Relaxed structures: P-3m1 CaMg2Sb2(0001) on R3m Sb2TeSe2(0001)

3 cells of CaMg2Sb2(0001) on 4 of Sb2TeSe2(0001), with [01-10] along [1-210]; the film is strained by +2.1% and +2.1% in the plane and −1.2% along its normal. The learned potential PET-MAD placed the film on the substrate, for up to three pairs of terminations. DFT then relaxed up to 6 Å on each side of the interface, with the rest of the substrate held and the rest of the film rigid, and the same atoms of each slab alone.

The interface (9 Ca, 18 Mg, 42 Sb, 24 Se and 12 Te atoms), relaxed in r2SCAN+rVV10:
105
Lattice="8.227 0 0 -4.1135 7.1247 0 0 0 64" pbc="T T F"
Se 0.005 2.375 7.233
Se 4.119 2.375 7.233
Se -2.052 5.937 7.233
Se 2.062 5.937 7.233
Sb 0.002 -0.001 8.728
Sb 4.116 -0.001 8.728
Sb -2.054 3.562 8.728
Sb 2.059 3.562 8.728
Se 2.062 1.19 10.559
Se 6.176 1.19 10.559
Se 0.006 4.752 10.559
Se 4.119 4.752 10.559
Sb 0 2.375 12.408
Sb 4.113 2.375 12.408
Sb -2.057 5.937 12.408
Sb 2.057 5.937 12.408
Te 0 0 14.177
Te 4.114 0 14.177
Te -2.057 3.562 14.177
Te 2.057 3.562 14.177
Se 2.057 1.188 17.165
Se 6.17 1.188 17.165
Se 0 4.75 17.165
Se 4.114 4.75 17.165
Sb 0 2.375 18.672
Sb 4.113 2.375 18.672
Sb -2.057 5.937 18.672
Sb 2.057 5.937 18.672
Se 0 0 20.479
Se 4.114 0 20.479
Se -2.057 3.562 20.479
Se 2.057 3.562 20.479
Sb 2.057 1.188 22.326
Sb 6.17 1.188 22.326
Sb 0 4.75 22.326
Sb 4.114 4.75 22.326
Te 0 2.375 24.096
Te 4.113 2.375 24.096
Te -2.057 5.937 24.096
Te 2.057 5.937 24.096
Se 0 0 27.084
Se 4.114 0 27.084
Se -2.057 3.562 27.084
Se 2.057 3.562 27.084
Sb 2.057 1.188 28.591
Sb 6.17 1.188 28.591
Sb 0 4.75 28.591
Sb 4.114 4.75 28.591
Se -0.045 2.371 30.447
Se 4.11 2.374 30.396
Se 2.076 5.906 30.444
Se -2.04 5.981 30.444
Sb -2.002 3.501 32.235
Sb 2.078 3.641 32.242
Sb -0.089 7.117 32.239
Sb 8.216 0.001 32.319
Te -0.017 4.752 34.037
Te 2.062 1.185 34.083
Te 6.158 1.223 34.085
Te 4.08 4.747 34.082
Mg 2.743 0.036 36.879
Mg -1.361 2.389 36.876
Mg 2.766 4.776 36.879
Sb 5.482 0.004 37.615
Sb 1.372 2.426 37.624
Sb -2.703 4.776 37.618
Ca 0.012 0.027 39.465
Ca 4.126 2.401 39.47
Ca 0.01 4.776 39.492
Sb 2.752 0.03 41.29
Sb -1.362 2.398 41.291
Sb 2.757 4.776 41.289
Mg 5.497 0.029 42.183
Mg 1.384 2.404 42.183
Mg -2.73 4.778 42.183
Mg 2.754 0.026 44.184
Mg -1.36 2.401 44.184
Mg 2.754 4.776 44.184
Sb 5.496 0.028 45.077
Sb 1.383 2.403 45.077
Sb -2.731 4.778 45.077
Ca 0.011 0.028 46.907
Ca 4.125 2.403 46.907
Ca 0.011 4.778 46.907
Sb 2.755 0.029 48.733
Sb -1.358 2.404 48.733
Sb 2.755 4.779 48.733
Mg 5.497 0.029 49.627
Mg 1.384 2.404 49.627
Mg -2.73 4.778 49.627
Mg 2.754 0.026 51.628
Mg -1.36 2.401 51.628
Mg 2.754 4.776 51.628
Sb 5.496 0.028 52.522
Sb 1.383 2.403 52.522
Sb -2.731 4.778 52.522
Ca 0.013 0.03 54.306
Ca 4.127 2.405 54.306
Ca 0.013 4.78 54.306
Sb 2.75 0.029 56.23
Sb -1.364 2.404 56.23
Sb 2.75 4.779 56.23
Mg 5.491 0.031 56.766
Mg 1.377 2.406 56.766
Mg -2.736 4.781 56.766

The strained slab of P-3m1 CaMg2Sb2(0001) alone (9 Ca, 18 Mg and 18 Sb atoms), relaxed in r2SCAN+rVV10:
45
Lattice="8.227 0 0 -4.1135 7.1247 0 0 0 33.6" pbc="T T F"
Mg 2.749 0.03 6.946
Mg -1.364 2.407 6.945
Mg 2.749 4.782 6.944
Sb 5.494 0.03 7.473
Sb 1.381 2.405 7.473
Sb -2.734 4.779 7.471
Ca 0.01 0.026 9.397
Ca 4.124 2.4 9.396
Ca 0.012 4.776 9.399
Sb 2.75 0.029 11.185
Sb -1.361 2.403 11.185
Sb 2.751 4.778 11.185
Mg 5.495 0.03 12.073
Mg 1.382 2.405 12.073
Mg -2.732 4.78 12.073
Mg 2.752 0.028 14.074
Mg -1.362 2.403 14.074
Mg 2.752 4.778 14.074
Sb 5.494 0.03 14.967
Sb 1.381 2.405 14.967
Sb -2.733 4.779 14.967
Ca 0.009 0.03 16.797
Ca 4.123 2.404 16.797
Ca 0.009 4.779 16.797
Sb 2.753 0.03 18.624
Sb -1.36 2.405 18.624
Sb 2.753 4.78 18.624
Mg 5.495 0.03 19.517
Mg 1.382 2.405 19.517
Mg -2.732 4.78 19.517
Mg 2.752 0.028 21.518
Mg -1.362 2.403 21.518
Mg 2.752 4.778 21.518
Sb 5.494 0.03 22.412
Sb 1.381 2.405 22.412
Sb -2.733 4.779 22.412
Ca 0.011 0.031 24.196
Ca 4.125 2.406 24.196
Ca 0.011 4.781 24.196
Sb 2.748 0.031 26.12
Sb -1.365 2.406 26.12
Sb 2.748 4.781 26.12
Mg 5.489 0.032 26.656
Mg 1.375 2.407 26.656
Mg -2.738 4.782 26.656
